Relaxed point defects in Fe3Al2Si3 (P-1)

Each is one defect in a periodic cell, named by the atoms that it adds and removes. Nearby atoms may have rearranged, and its site needn't be the most stable one. Unless it was free, the lattice is the bulk crystal's, which may come from another functional.

One interstitial O atom (Al20Fe30OSi30, charge -2), loosely relaxed in r2SCAN:
81
Lattice="-7.0456 1.8907 -6.7594 -7.9404 -6.2 0.0763 -7.8177 4.2041 6.8513" pbc="T T T"
Al -9.454 -0.231 -6.416
Si -8.155 1.785 -6.005
Fe -5.925 1.572 -5.201
Fe -10.463 1.583 -5.145
Al -11.463 -0.86 -4.842
O -14.148 -0.707 -4.621
Si -13.746 -2.46 -4.336
Fe -16 -3.321 -3.862
Fe -11.462 -3.292 -3.921
Si -4.676 0.762 -3.597
Si -13.809 0.678 -3.522
Si -9.232 0.744 -3.532
Si -11.533 1.045 -3.095
Si -6.949 1.1 -3.144
Fe -8.094 -1.039 -2.751
Fe -17.202 -1.076 -2.697
Fe -12.529 -1.096 -2.542
Si -10.375 -1.921 -2.266
Si -5.825 -1.896 -2.327
Si -11.553 4.233 -2.303
Si -14.915 -1.973 -2.211
Al -8.03 -3.499 -1.795
Al -13.762 2.651 -1.768
Al -9.193 2.688 -1.794
Al -12.579 -3.504 -1.735
Fe -14.822 0.204 -1.481
Fe -10.236 0.249 -1.489
Fe -5.704 0.26 -1.547
Si -3.484 0.049 -0.739
Si -8.047 0.059 -0.682
Si -17.153 -0.003 -0.649
Si -12.59 0.027 -0.626
Al -10.099 -4.119 -0.269
Fe -18.368 -1.921 -0.254
Fe -9.228 -1.888 -0.307
Fe -4.687 -1.877 -0.349
Al -15.846 2.02 -0.252
Al -11.282 2.068 -0.294
Al -6.725 2.07 -0.265
Fe -14.993 4.216 -0.308
Fe -13.798 -1.923 -0.234
Fe -7.851 -4.483 0.345
Al -6.969 -2.126 0.325
Al -11.504 -2.137 0.402
Fe -4.427 1.826 0.423
Fe -9.024 1.875 0.433
Al -12.708 3.995 0.428
Al -16.081 -2.162 0.471
Fe -18.124 1.764 0.511
Fe -13.567 1.788 0.481
Si -5.664 -0.095 0.814
Si -19.331 -0.173 0.896
Si -14.764 -0.145 0.877
Si -10.181 -0.097 0.853
Fe -7.972 -0.112 1.648
Fe -17.107 -0.347 1.706
Fe -12.537 -0.331 1.691
Al -9.011 -2.789 1.919
Al -14.788 3.378 1.942
Al -10.231 3.415 1.908
Al -13.556 -2.778 1.972
Si -7.872 1.934 2.417
Si -11.224 -4.35 2.469
Si -16.981 1.797 2.494
Si -12.425 1.827 2.451
Fe -14.712 0.933 2.922
Fe -10.176 0.985 2.903
Fe -5.554 0.981 2.871
Si -15.876 -1.229 3.3
Si -11.286 -1.192 3.275
Si -18.158 -0.849 3.747
Si -13.585 -0.838 3.725
Si -9.002 -0.779 3.656
Fe -6.786 3.216 4.007
Fe -11.381 3.197 4.05
Si -9.107 2.302 4.497
Al -11.32 0.737 5.035
Fe -9.003 4.433 5.232
Fe -12.329 -1.703 5.31
Si -14.684 -1.951 6.117
Al -13.384 0.093 6.58

One interstitial O atom (Al20Fe30OSi30, charge -4), loosely relaxed in r2SCAN:
81
Lattice="-7.0456 1.8907 -6.7594 -7.9404 -6.2 0.0763 -7.8177 4.2041 6.8513" pbc="T T T"
Al -9.432 -0.192 -6.451
Si -8.035 1.784 -5.927
Fe -5.752 1.496 -5.292
Al -11.456 -0.819 -4.893
Si -13.559 -2.439 -4.416
Fe -16.425 -3.294 -3.94
Fe -11.37 -3.293 -3.941
Si -4.686 0.649 -3.618
Si -9.198 0.758 -3.564
Si -13.777 0.705 -3.533
Si -6.915 1.273 -3.21
Si -11.494 1.083 -3.143
O -14.169 -3.198 -2.866
Fe -8.127 -1.086 -2.776
Fe -12.547 -0.968 -2.76
Fe -17.265 -1.031 -2.675
Si -10.37 -1.924 -2.301
Si -5.857 -1.926 -2.331
Si -11.59 4.237 -2.304
Si -15.106 -1.894 -2.139
Al -12.581 -3.492 -1.801
Al -8.079 -3.515 -1.768
Al -13.771 2.642 -1.773
Al -9.265 2.644 -1.805
Fe -5.766 0.201 -1.572
Fe -14.804 0.24 -1.475
Fe -10.265 0.225 -1.506
Si -3.522 0.059 -0.777
Si -12.594 0.013 -0.689
Si -8.053 0.013 -0.739
Si -17.149 -0.007 -0.646
Fe -4.682 -1.898 -0.382
Fe -18.347 -1.954 -0.273
Fe -9.257 -1.931 -0.301
Al -6.752 2.044 -0.285
Fe -14.971 4.224 -0.31
Fe -13.833 -1.874 -0.238
Al -15.836 2.032 -0.228
Al -11.274 2.016 -0.249
Al -10.099 -4.185 -0.099
Al -11.538 -2.167 0.388
Al -6.966 -2.149 0.377
Fe -4.501 1.832 0.358
Al -12.668 3.964 0.372
Fe -7.78 -4.363 0.473
Al -16.082 -2.194 0.472
Fe -18.104 1.763 0.49
Fe -13.557 1.783 0.478
Fe -9.012 1.792 0.454
Si -10.2 -0.151 0.828
Si -5.657 -0.123 0.775
Si -19.312 -0.186 0.863
Si -14.778 -0.138 0.877
Fe -7.976 -0.329 1.634
Fe -3.477 -0.343 1.554
Fe -17.095 -0.374 1.695
Fe -12.539 -0.329 1.668
Al -13.603 -2.778 1.944
Al -10.21 3.394 1.901
Al -9.02 -2.83 1.96
Al -14.751 3.41 1.955
Si -11.34 -4.346 2.43
Si -12.419 1.808 2.449
Si -7.852 1.829 2.409
Si -16.977 1.793 2.476
Fe -5.619 0.97 2.838
Fe -14.709 0.918 2.924
Fe -10.132 0.945 2.878
Si -11.301 -1.189 3.246
Si -15.872 -1.227 3.317
Si -13.585 -0.85 3.702
Si -9.021 -0.832 3.676
Si -18.159 -0.88 3.756
Fe -11.331 3.153 4.041
Fe -6.778 3.213 4.005
Si -9.065 2.323 4.485
Al -11.269 0.733 5.017
Fe -12.324 -1.689 5.283
Fe -16.911 -1.726 5.361
Si -14.648 -1.919 6.143
Al -13.349 0.118 6.518

One interstitial O atom (Al20Fe30OSi30, charge -3, atomic moments summing to 1.1 μB), loosely relaxed in r2SCAN:
81
Lattice="-7.0456 1.8907 -6.7594 -7.9404 -6.2 0.0763 -7.8177 4.2041 6.8513" pbc="T T T"
Al -9.447 -0.187 -6.434
Si -8.124 1.822 -5.978
Fe -5.896 1.533 -5.204
Al -11.466 -0.792 -4.901
Si -13.514 -2.565 -4.623
Fe -11.44 -3.293 -3.927
Fe -8.275 2.797 -3.917
Si -9.214 0.728 -3.56
Si -4.689 0.732 -3.577
O -14.192 -1.503 -3.505
Si -13.757 0.832 -3.432
Si -11.476 1.12 -3.128
Si -6.954 1.182 -3.134
Fe -8.095 -1.05 -2.756
Fe -17.266 -1.065 -2.668
Fe -12.471 -0.941 -2.706
Si -10.353 -1.898 -2.288
Si -5.84 -1.889 -2.33
Si -11.576 4.242 -2.297
Si -15.156 -1.968 -2.145
Al -12.563 -3.477 -1.754
Al -8.056 -3.475 -1.805
Al -9.296 2.627 -1.789
Al -13.786 2.69 -1.729
Fe -10.263 0.252 -1.49
Fe -5.714 0.26 -1.55
Fe -14.893 0.298 -1.402
Si -3.487 0.084 -0.752
Si -12.635 0.037 -0.667
Si -8.044 0.047 -0.697
Si -17.159 0.015 -0.622
Fe -4.668 -1.857 -0.381
Fe -13.814 -1.908 -0.302
Fe -9.242 -1.901 -0.304
Al -6.734 2.078 -0.334
Fe -14.991 4.25 -0.299
Al -10.1 -4.107 -0.216
Fe -18.372 -1.927 -0.248
Al -11.291 2.03 -0.215
Al -15.867 2.056 -0.208
Al -6.947 -2.123 0.344
Fe -7.799 -4.36 0.373
Al -11.518 -2.134 0.424
Fe -9.008 1.826 0.443
Fe -4.452 1.848 0.403
Al -12.697 3.99 0.427
Al -16.093 -2.189 0.511
Fe -18.145 1.785 0.512
Fe -13.574 1.805 0.506
Si -5.646 -0.093 0.8
Si -19.33 -0.162 0.871
Si -14.791 -0.139 0.869
Si -10.17 -0.126 0.854
Fe -7.921 -0.356 1.639
Fe -3.434 -0.293 1.579
Fe -17.122 -0.357 1.719
Fe -12.558 -0.333 1.679
Al -13.606 -2.771 1.936
Al -10.229 3.394 1.916
Al -8.931 -2.815 1.973
Al -14.779 3.403 1.962
Si -7.864 1.816 2.405
Si -11.265 -4.334 2.463
Si -16.975 1.808 2.474
Si -12.429 1.82 2.463
Fe -14.722 0.928 2.919
Fe -10.176 0.965 2.9
Fe -5.586 1.011 2.859
Si -15.875 -1.213 3.311
Si -11.297 -1.182 3.266
Si -13.588 -0.844 3.705
Si -9.016 -0.822 3.664
Si -18.161 -0.868 3.753
Fe -6.801 3.217 4.009
Fe -11.361 3.198 4.06
Si -9.082 2.328 4.486
Al -11.255 0.752 5.028
Fe -16.917 -1.724 5.345
Fe -12.337 -1.69 5.305
Si -14.662 -1.924 6.144
Al -13.365 0.156 6.434

One interstitial O atom (Al20Fe30OSi30, charge -1, atomic moments summing to 1.1 μB), loosely relaxed in r2SCAN:
81
Lattice="-7.0456 1.8907 -6.7594 -7.9404 -6.2 0.0763 -7.8177 4.2041 6.8513" pbc="T T T"
Al -9.438 -0.22 -6.397
Si -8.137 1.803 -6
Fe -5.896 1.612 -5.178
Fe -10.468 1.59 -5.138
O -14.226 -1.002 -4.84
Al -11.465 -0.852 -4.845
Si -13.71 -2.567 -4.135
Fe -11.46 -3.287 -3.896
Fe -16.016 -3.349 -3.846
Si -13.829 0.481 -3.647
Si -4.676 0.749 -3.576
Si -9.257 0.741 -3.525
Si -11.576 1.095 -3.081
Si -6.963 1.074 -3.135
Fe -17.195 -1.074 -2.69
Fe -8.102 -1.037 -2.75
Fe -12.572 -1.088 -2.584
Si -10.381 -1.91 -2.276
Si -5.808 -1.895 -2.34
Si -11.552 4.248 -2.297
Si -14.972 -1.968 -2.173
Al -8.05 -3.488 -1.797
Al -13.759 2.605 -1.805
Al -9.209 2.683 -1.781
Al -12.561 -3.513 -1.707
Fe -14.817 0.206 -1.491
Fe -5.711 0.25 -1.53
Fe -10.272 0.256 -1.494
Si -8.076 0.087 -0.699
Si -3.469 0.057 -0.731
Si -17.143 -0.006 -0.638
Si -12.595 0.033 -0.635
Fe -4.669 -1.879 -0.35
Al -10.102 -4.104 -0.254
Fe -9.251 -1.867 -0.322
Al -15.841 2.034 -0.265
Al -11.289 2.074 -0.283
Al -6.722 2.071 -0.262
Fe -14.98 4.234 -0.297
Fe -18.361 -1.92 -0.245
Fe -13.803 -1.914 -0.237
Al -6.964 -2.04 0.227
Fe -7.841 -4.393 0.405
Al -11.517 -2.13 0.412
Fe -4.431 1.831 0.425
Al -12.707 4.011 0.413
Al -16.078 -2.17 0.506
Fe -18.119 1.772 0.51
Fe -13.569 1.795 0.477
Fe -9.02 1.856 0.451
Si -5.637 -0.095 0.84
Si -19.336 -0.151 0.892
Si -14.769 -0.134 0.875
Si -10.193 -0.098 0.85
Fe -7.951 -0.18 1.65
Fe -17.109 -0.344 1.714
Fe -12.536 -0.322 1.692
Al -9.094 -2.736 1.908
Al -14.785 3.372 1.94
Al -10.236 3.413 1.916
Al -13.565 -2.77 1.977
Si -12.418 1.83 2.445
Si -7.848 1.899 2.427
Si -11.225 -4.342 2.474
Si -16.975 1.801 2.489
Fe -14.707 0.938 2.926
Fe -10.149 0.978 2.896
Fe -5.54 1.033 2.859
Si -15.866 -1.217 3.307
Si -11.268 -1.182 3.276
Si -13.575 -0.835 3.721
Si -8.965 -0.763 3.666
Si -18.155 -0.857 3.755
Fe -6.79 3.222 4.026
Fe -11.372 3.189 4.056
Si -9.082 2.321 4.493
Al -11.263 0.755 5.031
Fe -16.924 -1.75 5.32
Fe -12.317 -1.691 5.306
Si -14.689 -1.918 6.149
Al -13.352 0.126 6.476

One interstitial O atom (Al40Fe60OSi60), relaxed in r2SCAN:
161
Lattice="-4.6834 -10.4252 -6.7414 -11.1973 -1.9748 6.8939 -11.6064 1.8696 -6.7258" pbc="T T T"
Fe -15.158 -8.856 -11.892
Si -14.988 -6.824 -10.916
Fe -12.743 -7.567 -10.648
Fe -17.271 -7.535 -10.641
Si -11.626 -9.327 -9.871
Si -20.745 -9.348 -9.813
Si -16.189 -9.348 -9.842
Fe -13.937 -5.32 -9.426
Si -11.681 -6.172 -9.06
Si -16.263 -6.166 -8.999
Al -9.339 -7.735 -8.572
Al -18.446 -7.769 -8.498
Al -13.859 -7.767 -8.494
Fe -11.566 -4.022 -8.286
Fe -16.134 -4.031 -8.241
Si -18.463 -4.25 -7.414
Si -13.9 -4.227 -7.431
Al -6.864 -8.335 -7.115
Fe -10.538 -6.145 -7.094
Al -12.586 -2.199 -7.058
Fe -11.726 0.008 -7.11
Al -20.528 -8.396 -6.978
Al -15.967 -8.377 -7.005
Al -11.403 -8.358 -7.042
Fe -19.664 -6.183 -7.03
Fe -15.109 -6.164 -7.038
Al -8.266 -6.38 -6.389
Al -14.003 -0.253 -6.357
Fe -18.249 -8.638 -6.259
Fe -13.68 -8.62 -6.288
Fe -9.12 -8.597 -6.33
Al -21.947 -6.451 -6.253
Al -17.382 -6.427 -6.297
Al -12.818 -6.401 -6.339
Fe -14.867 -2.455 -6.294
Fe -10.303 -2.437 -6.336
Fe -22.807 -8.66 -6.229
Si -5.781 -10.519 -5.974
Si -6.951 -4.346 -5.979
Si -19.451 -10.57 -5.868
Si -14.884 -10.554 -5.902
Si -10.319 -10.531 -5.936
Si -16.069 -4.391 -5.898
Si -11.503 -4.368 -5.941
Si -24.024 -10.572 -5.838
Fe -17.219 -10.762 -5.069
Fe -12.652 -10.738 -5.101
Fe -8.084 -10.714 -5.133
Fe -18.404 -4.601 -5.071
Fe -13.837 -4.574 -5.101
Fe -9.272 -4.557 -5.143
Fe -21.786 -10.786 -5.029
Al -10.331 -7.002 -4.862
Al -5.839 -6.956 -4.911
Al -11.521 -0.855 -4.869
Al -24.119 -7.107 -4.806
Al -19.464 -7.051 -4.792
Al -14.897 -7.029 -4.816
Al -16.079 -0.87 -4.831
Si -7.98 -8.564 -4.354
Si -9.163 -2.408 -4.362
Si -21.676 -8.629 -4.254
Si -17.107 -8.61 -4.29
Si -12.528 -8.582 -4.333
Si -18.285 -2.448 -4.294
Si -13.725 -2.425 -4.325
Fe -14.832 -9.476 -3.864
Fe -10.256 -9.452 -3.893
Fe -16.016 -3.314 -3.854
Fe -11.449 -3.292 -3.891
Fe -6.885 -3.279 -3.928
Fe -19.397 -9.499 -3.818
Fe -20.571 -3.337 -3.826
Si -3.484 -5.432 -3.558
Si -17.166 -5.468 -3.476
Si -12.6 -5.444 -3.514
Si -8.037 -5.424 -3.545
Si -13.782 0.706 -3.518
Si -9.221 0.71 -3.547
Si -21.727 -5.5 -3.443
Si -13.702 -11.244 -3.069
Si -14.884 -5.075 -3.064
Si -10.321 -5.062 -3.102
Si -5.757 -5.037 -3.122
Si -18.267 -11.266 -3.029
Si -24.007 -5.161 -3.009
Si -19.45 -5.103 -3.032
Fe -8.091 -1.051 -2.752
Fe -20.598 -7.264 -2.65
Fe -16.039 -7.238 -2.678
Fe -11.465 -7.206 -2.741
Fe -6.914 -7.193 -2.743
Fe -17.211 -1.077 -2.691
Fe -12.656 -1.06 -2.72
Si -13.756 -8.105 -2.272
Si -9.194 -8.075 -2.279
Si -10.38 -1.933 -2.284
Si -5.815 -1.913 -2.321
Si -18.333 -8.126 -2.222
Si -19.504 -1.971 -2.221
Si -14.945 -1.946 -2.25
Al -11.352 -9.653 -1.752
Al -8.023 -3.488 -1.781
Al -3.464 -3.473 -1.814
Al -15.976 -9.696 -1.738
Al -21.712 -3.555 -1.685
Al -17.154 -3.517 -1.716
Al -12.589 -3.508 -1.75
Fe -13.651 -5.945 -1.474
Fe -9.079 -5.925 -1.502
Fe -19.39 0.183 -1.453
Fe -14.824 0.208 -1.476
Fe -10.265 0.219 -1.503
Fe -5.703 0.238 -1.538
Fe -18.219 -5.974 -1.436
Si -16.017 -6.113 -0.654
Si -11.399 -6.135 -0.675
Si -12.599 0.015 -0.671
Si -8.034 0.032 -0.704
Si -3.476 0.049 -0.745
Si -20.542 -6.183 -0.598
Si -21.712 -0.044 -0.615
Si -17.162 -0.004 -0.638
Fe -12.563 -8.045 -0.353
Al -13.468 -10.261 -0.343
Fe -17.193 -8.095 -0.252
Al -10.1 -4.107 -0.261
Al -5.543 -4.087 -0.287
Fe -13.802 -1.917 -0.279
Fe -9.238 -1.899 -0.312
Fe -4.676 -1.879 -0.345
Al -19.229 -4.149 -0.198
Al -14.658 -4.128 -0.219
Fe -18.366 -1.935 -0.246
Al -14.911 -8.205 0.28
Al -11.518 -2.158 0.437
Al -6.955 -2.136 0.406
Fe -15.819 -10.612 0.466
Fe -16.947 -4.387 0.527
Fe -12.377 -4.37 0.489
Fe -7.819 -4.347 0.46
Al -20.637 -2.205 0.509
Al -16.081 -2.176 0.474
Si -9.024 -6.281 0.849
Si -13.551 -6.309 0.885
O -14.325 -9.642 1.31
Fe -15.913 -6.531 1.717
Fe -11.347 -6.49 1.689
Al -9.032 -2.765 1.923
Al -18.157 -2.803 1.994
Al -13.594 -2.788 1.959
Si -15.796 -4.374 2.496
Si -11.238 -4.344 2.463
Fe -13.524 -5.239 2.938
Si -6.734 -1.186 3.234
Si -15.861 -1.232 3.305
Si -11.301 -1.218 3.263
Fe -14.733 -3 4.099
Fe -10.165 -2.975 4.061
Si -12.458 -3.871 4.536
Fe -12.355 -1.719 5.301
